Relaxed structures: CsLiCdS2

In CsLiCdS2, every Cs atom was replaced by K or Rb. Each began in the structure of CsLiCdS2, and the atoms and the lattice relaxed within its symmetry.

CsLiCdS2 (P3m1), relaxed in LDA (GPAW):
{"group": "P3m1", "cell": {"a": 4.144, "c": 8.136}, "sites": [["Cd", "1c", "2/3", "1/3", 0.5867], ["Cs", "1a", 0, 0, 0.9977], ["Li", "1b", "1/3", "2/3", 0.3546], ["S", "1b", "1/3", "2/3", 0.6926], ["S", "1c", "2/3", "1/3", 0.2848]]}

CsLiCdS2 (P3m1), relaxed in MS1 (VASP):
{"group": "P3m1", "cell": {"a": 4.273, "c": 8.436}, "sites": [["Cd", "1c", "2/3", "1/3", 0.5855], ["Cs", "1a", 0, 0, 0.9999], ["Li", "1b", "1/3", "2/3", 0.354], ["S", "1b", "1/3", "2/3", 0.6882], ["S", "1c", "2/3", "1/3", 0.2888]]}

CsLiCdS2 (P3m1), relaxed in TPSSh (VASP):
{"group": "P3m1", "cell": {"a": 4.26, "c": 8.381}, "sites": [["Cd", "1c", "2/3", "1/3", 0.5857], ["Cs", "1a", 0, 0, 0.9997], ["Li", "1b", "1/3", "2/3", 0.355], ["S", "1b", "1/3", "2/3", 0.6893], ["S", "1c", "2/3", "1/3", 0.2866]]}

KLiCdS2 (P3m1), relaxed in LDA (GPAW):
{"group": "P3m1", "cell": {"a": 4.099, "c": 7.408}, "sites": [["Cd", "1c", "2/3", "1/3", 0.5954], ["K", "1a", 0, 0, 0.0001], ["Li", "1b", "1/3", "2/3", 0.3393], ["S", "1b", "1/3", "2/3", 0.7174], ["S", "1c", "2/3", "1/3", 0.2641]]}

KLiCdS2 (P3m1), relaxed in MS1 (VASP):
{"group": "P3m1", "cell": {"a": 4.203, "c": 7.736}, "sites": [["Cd", "1c", "2/3", "1/3", 0.5943], ["K", "1a", 0, 0, 0.0016], ["Li", "1b", "1/3", "2/3", 0.3359], ["S", "1b", "1/3", "2/3", 0.7143], ["S", "1c", "2/3", "1/3", 0.2703]]}

KLiCdS2 (P3m1), relaxed in TPSSh (VASP):
{"group": "P3m1", "cell": {"a": 4.208, "c": 7.71}, "sites": [["Cd", "1c", "2/3", "1/3", 0.5922], ["K", "1a", 0, 0, 0.002], ["Li", "1b", "1/3", "2/3", 0.3442], ["S", "1b", "1/3", "2/3", 0.7104], ["S", "1c", "2/3", "1/3", 0.2676]]}

RbLiCdS2 (P3m1), relaxed in PBEsol (Quantum ESPRESSO):
{"group": "P3m1", "cell": {"a": 4.18, "c": 7.878}, "sites": [["Cd", "1c", "2/3", "1/3", 0.5904], ["Li", "1b", "1/3", "2/3", 0.3471], ["Rb", "1a", 0, 0, 0.9997], ["S", "1b", "1/3", "2/3", 0.7034], ["S", "1c", "2/3", "1/3", 0.2757]]}

RbLiCdS2 (P3m1), relaxed in LDA (GPAW):
{"group": "P3m1", "cell": {"a": 4.124, "c": 7.743}, "sites": [["Cd", "1c", "2/3", "1/3", 0.5914], ["Li", "1b", "1/3", "2/3", 0.3466], ["Rb", "1a", 0, 0, 0.9986], ["S", "1b", "1/3", "2/3", 0.7054], ["S", "1c", "2/3", "1/3", 0.2744]]}

RbLiCdS2 (P3m1), relaxed in MS1 (VASP):
{"group": "P3m1", "cell": {"a": 4.241, "c": 8.053}, "sites": [["Cd", "1c", "2/3", "1/3", 0.5902], ["Li", "1b", "1/3", "2/3", 0.3445], ["Rb", "1a", 0, 0, 0.0003], ["S", "1b", "1/3", "2/3", 0.702], ["S", "1c", "2/3", "1/3", 0.2793]]}

RbLiCdS2 (P3m1), relaxed in TPSSh (VASP):
{"group": "P3m1", "cell": {"a": 4.233, "c": 8.024}, "sites": [["Cd", "1c", "2/3", "1/3", 0.5893], ["Li", "1b", "1/3", "2/3", 0.3484], ["Rb", "1a", 0, 0, 0.0006], ["S", "1b", "1/3", "2/3", 0.7008], ["S", "1c", "2/3", "1/3", 0.2772]]}

RbLiCdS2 (P3m1), held on the lattice of CsLiCdS2, relaxed in r2SCAN (VASP):
{"group": "P3m1", "cell": {"a": 4.25, "c": 8.402}, "sites": [["Cd", "1c", "2/3", "1/3", 0.5864], ["Li", "1b", "1/3", "2/3", 0.3454], ["Rb", "1a", 0, 0, 0.0029], ["S", "1b", "1/3", "2/3", 0.6976], ["S", "1c", "2/3", "1/3", 0.2841]]}

RbLiCdS2 (P3m1), held on the lattice of CsLiCdS2, relaxed in PBEsol (Quantum ESPRESSO):
{"group": "P3m1", "cell": {"a": 4.203, "c": 8.237}, "sites": [["Cd", "1c", "2/3", "1/3", 0.5864], ["Li", "1b", "1/3", "2/3", 0.3474], ["Rb", "1a", 0, 0, 0.0033], ["S", "1b", "1/3", "2/3", 0.698], ["S", "1c", "2/3", "1/3", 0.2812]]}

RbLiCdS2 (P3m1), held on the lattice of CsLiCdS2, relaxed in LDA (GPAW):
{"group": "P3m1", "cell": {"a": 4.144, "c": 8.137}, "sites": [["Cd", "1c", "2/3", "1/3", 0.5869], ["Li", "1b", "1/3", "2/3", 0.3469], ["Rb", "1a", 0, 0, 0.0021], ["S", "1b", "1/3", "2/3", 0.6999], ["S", "1c", "2/3", "1/3", 0.2806]]}

RbLiCdS2 (P3m1), held on the lattice of CsLiCdS2, relaxed in MS1 (VASP):
{"group": "P3m1", "cell": {"a": 4.273, "c": 8.435}, "sites": [["Cd", "1c", "2/3", "1/3", 0.5866], ["Li", "1b", "1/3", "2/3", 0.3443], ["Rb", "1a", 0, 0, 0.0033], ["S", "1b", "1/3", "2/3", 0.6971], ["S", "1c", "2/3", "1/3", 0.2851]]}

RbLiCdS2 (P3m1), held on the lattice of CsLiCdS2, relaxed in TPSSh (VASP):
{"group": "P3m1", "cell": {"a": 4.258, "c": 8.385}, "sites": [["Cd", "1c", "2/3", "1/3", 0.5883], ["Li", "1b", "1/3", "2/3", 0.3396], ["Rb", "1a", 0, 0, 0.0046], ["S", "1b", "1/3", "2/3", 0.6997], ["S", "1c", "2/3", "1/3", 0.2841]]}
